Relaxed surfaces of CdCr2Te3 (I-4m2)

Miller indices refer to the conventional cell with roughly a = 4.5 Å, c = 18.9 Å. A slab's termination, or an adsorbate's site, needn't be the most stable one. Unless it was free, the lattice is the bulk crystal's, which may come from another functional.

A (101) slab (3 Cd, 6 Cr and 9 Te atoms, net moment 24 μB), relaxed in r2SCAN+rVV10 with the first 6 atoms held:
18
Lattice="4.4887 0 0 -2.2443 9.6182 0 0 0 26.3831" pbc="T T F"
Cd 2.244 8.571 11.555
Te 2.244 0.606 11.952
Cr 0 4.947 12.993
Te 2.244 6.394 13.34
Cr 2.244 1.529 14.481
Te 0 2.976 14.828
Te 2.244 1.783 7.364
Cd 0 0.366 8.122
Te 2.244 7.32 8.956
Cr 2.244 2.455 9.956
Cr 0 6.543 10.31
Te 0 3.828 10.578
Cd 2.244 7.558 15.975
Te 0 9.235 16.408
Cr 0 4.129 17.257
Cr 2.244 2.174 17.446
Te 2.244 5.386 17.845
Te 0 2.138 18.945

A (101) slab (3 Cd, 6 Cr and 9 Te atoms, net moment 24 μB), relaxed in r2SCAN+rVV10 with the first 6 atoms held:
18
Lattice="4.4887 0 0 -2.2443 9.6182 0 0 0 26.4325" pbc="T T F"
Cr 0 4.947 11.555
Te 2.244 6.394 11.902
Cr 2.244 1.529 13.042
Te 0 2.976 13.39
Cd 2.244 7.523 14.481
Te 0 9.177 14.878
Te 2.244 7.276 7.461
Cr 0 6.452 8.648
Te 0 3.812 9.085
Cd 2.244 8.586 9.917
Te 2.244 0.533 10.547
Cr 2.244 3.262 10.562
Cr 0 3.909 15.95
Te 2.244 5.386 16.342
Cr 2.244 0.353 17.449
Te 0 1.76 17.498
Cd 2.244 7.297 18.375
Te 0 8.349 19.58

A (102) slab (6 Cd, 12 Cr and 18 Te atoms, net moment 48 μB), relaxed in r2SCAN+rVV10 with the first 14 atoms held:
36
Lattice="4.4887 0 0 0 20.748 0 0 0 26.5202" pbc="T T F"
Te 0 3.245 11.237
Cd 0 18.806 11.237
Cr 2.244 14.961 11.881
Te 2.244 20.339 11.972
Te 0 16.302 12.524
Cr 0 11.306 12.616
Cd 2.244 7.461 13.26
Te 2.244 12.648 13.26
Cr 0 3.616 13.904
Te 0 8.994 13.996
Te 2.244 4.957 14.548
Cr 2.244 20.709 14.639
Te 0 1.303 15.283
Cd 0 16.864 15.283
Te 2.244 1.716 7.82
Cd 0 0.171 8.195
Te 0 18.136 8.43
Te 2.244 14.478 9.224
Cr 2.244 17.16 9.64
Te 0 11.013 9.824
Cr 2.244 1.929 10.504
Te 2.244 6.828 10.45
Cd 2.244 9.586 10.594
Cr 0 13.626 10.557
Cr 0 5.904 11.741
Cr 2.244 13.115 15.917
Te 2.244 18.427 16.066
Te 0 14.366 16.601
Cr 0 9.262 16.678
Te 2.244 10.665 16.979
Cd 2.244 5.582 17.364
Cr 2.244 20.68 17.66
Cr 0 1.883 17.899
Te 0 7.037 18.139
Te 2.244 2.967 18.696
Te 0 20.317 19.103

A (001) slab (4 Cd, 8 Cr and 12 Te atoms, net moment 32 μB), relaxed in r2SCAN+rVV10:
24
Lattice="6.3479 0 0 0 6.3479 0 0 0 33.0853" pbc="T T F"
Te 1.873 1.873 8.856
Te 4.475 4.475 8.856
Cd 0 0 9.372
Cr 3.174 0 10.302
Cr 0 3.174 10.302
Te 4.796 1.552 11.847
Te 1.552 4.796 11.847
Cr 3.174 3.174 13.315
Cr 0 0 13.422
Te 1.607 1.607 14.844
Te 4.74 4.74 14.844
Cd 3.174 0 16.543
Cd 0 3.174 16.543
Te 4.781 1.567 18.242
Te 1.567 4.781 18.242
Cr 3.174 3.174 19.663
Cr 0 0 19.77
Te 1.622 1.622 21.239
Te 4.726 4.726 21.239
Cr 3.174 0 22.783
Cr 0 3.174 22.783
Cd 3.174 3.174 23.714
Te 5.047 1.301 24.229
Te 1.301 5.047 24.229

A (100) slab (5 Cd, 10 Cr and 15 Te atoms, net moment 40 μB), relaxed in r2SCAN+rVV10:
30
Lattice="4.4887 0 0 0 18.7053 0 0 0 23.3573" pbc="T T F"
Te 2.244 1.796 6.8
Te 2.244 7.456 7.063
Te 2.244 13.811 7.344
Cd 0 0.512 7.743
Cr 0 6.645 8.254
Cr 0 13.486 8.8
Cr 2.244 2.867 9.263
Cd 2.244 9.151 9.277
Te 0 10.869 9.435
Cr 2.244 15.452 9.39
Te 0 16.965 9.41
Te 0 4.334 9.587
Te 2.244 1.639 11.679
Cr 0 6.007 11.679
Te 2.244 7.549 11.679
Cr 0 12.3 11.679
Te 2.244 13.927 11.679
Cd 0 18.646 11.679
Te 0 4.334 13.77
Te 0 10.869 13.922
Te 0 16.965 13.947
Cr 2.244 15.452 13.967
Cr 2.244 2.867 14.094
Cd 2.244 9.151 14.08
Cr 0 13.486 14.558
Cr 0 6.645 15.103
Cd 0 0.512 15.614
Te 2.244 13.811 16.013
Te 2.244 7.456 16.294
Te 2.244 1.796 16.557
